Relaxed crystal structures

Li5Cu2Ni3O10 (P-1), relaxed in r2SCAN:
{"group": "P-1", "cell": {"a": 4.982, "b": 4.981, "c": 7.556, "alpha": 108.03, "beta": 103.45, "gamma": 99.73}, "sites": [["Li", "1a", 0, 0, 0], ["Li", "2i", 0.1022, 0.2161, 0.7174], ["Li", "2i", 0.2922, 0.5819, 0.0859], ["Cu", "2i", 0.397, 0.801, 0.8062], ["Ni", "1f", 0.5, 0, 0.5], ["Ni", "2i", 0.201, 0.3972, 0.3988], ["O", "2i", 0.0382, 0.6085, 0.8319], ["O", "2i", 0.1756, 0.7773, 0.5387], ["O", "2i", 0.2663, 0.0337, 0.2761], ["O", "2i", 0.3672, 0.19, 0.9503], ["O", "2i", 0.4349, 0.401, 0.6366]]}

Li5Cu2Ni3O10 (P-1), relaxed in r2SCAN:
{"group": "P-1", "cell": {"a": 4.923, "b": 7.582, "c": 5.062, "alpha": 104.26, "beta": 79.24, "gamma": 73.04}, "sites": [["Ni", "1a", 0, 0, 0], ["Cu", "2i", 0.4026, 0.2004, 0.0018], ["Ni", "2i", 0.8002, 0.4007, 0.0009], ["Li", "2i", 0.1935, 0.1004, 0.4981], ["Li", "2i", 0.6066, 0.3012, 0.4985], ["Li", "1g", 0, 0.5, 0.5], ["O", "2i", 0.2064, 0.8332, 0.228], ["O", "2i", 0.617, 0.0466, 0.2234], ["O", "2i", 0.0131, 0.2335, 0.2308], ["O", "2i", 0.423, 0.4429, 0.2295], ["O", "2i", 0.8152, 0.6392, 0.2166]]}

NdCu3Ni4O12 (Im-3), relaxed in r2SCAN:
{"group": "Im-3", "cell": {"a": 7.194}, "sites": [["Nd", "2a", 0, 0, 0], ["Cu", "6b", 0, 0.5, 0.5], ["Ni", "8c", 0.25, 0.25, 0.25], ["O", "24g", 0, 0.1738, 0.3094]]}

AgCuNiSnO4 (P2/m), relaxed in r2SCAN:
{"group": "P2/m", "cell": {"a": 5.33, "b": 3.152, "c": 12.594, "beta": 107.15}, "sites": [["Cu", "1a", 0, 0, 0], ["Cu", "1e", 0.5, 0.5, 0], ["Ag", "1c", 0, 0, 0.5], ["Ag", "1h", 0.5, 0.5, 0.5], ["Ni", "2n", 0.9938, 0.5, 0.2393], ["Sn", "2m", 0.4939, 0, 0.2395], ["O", "2m", 0.1043, 0, 0.1533], ["O", "2n", 0.5989, 0.5, 0.152], ["O", "2n", 0.3889, 0.5, 0.3265], ["O", "2m", 0.8833, 0, 0.3251]]}

NaCuNiSnO4 (P2/m), relaxed in r2SCAN:
{"group": "P2/m", "cell": {"a": 5.333, "b": 3.143, "c": 11.113, "beta": 90.45}, "sites": [["Cu", "1a", 0, 0, 0], ["Cu", "1e", 0.5, 0.5, 0], ["Na", "1c", 0, 0, 0.5], ["Na", "1h", 0.5, 0.5, 0.5], ["Ni", "2n", 0.8314, 0.5, 0.2599], ["Sn", "2m", 0.3321, 0, 0.2586], ["O", "2m", 1, 0, 0.1666], ["O", "2n", 0.4969, 0.5, 0.1643], ["O", "2n", 0.1711, 0.5, 0.3599], ["O", "2m", 0.6567, 0, 0.3576]]}

UNi4Cu (F-43m), relaxed in r2SCAN:
{"group": "F-43m", "cell": {"a": 6.775}, "sites": [["U", "4a", 0, 0, 0], ["Ni", "16e", 0.6238, 0.6238, 0.6238], ["Cu", "4c", 0.25, 0.25, 0.25]]}

BiCu3Ni4O12 (Im-3), relaxed in r2SCAN:
{"group": "Im-3", "cell": {"a": 7.2}, "sites": [["Bi", "2a", 0, 0, 0], ["Cu", "6b", 0, 0.5, 0.5], ["Ni", "8c", 0.25, 0.25, 0.25], ["O", "24g", 0, 0.1743, 0.3104]]}
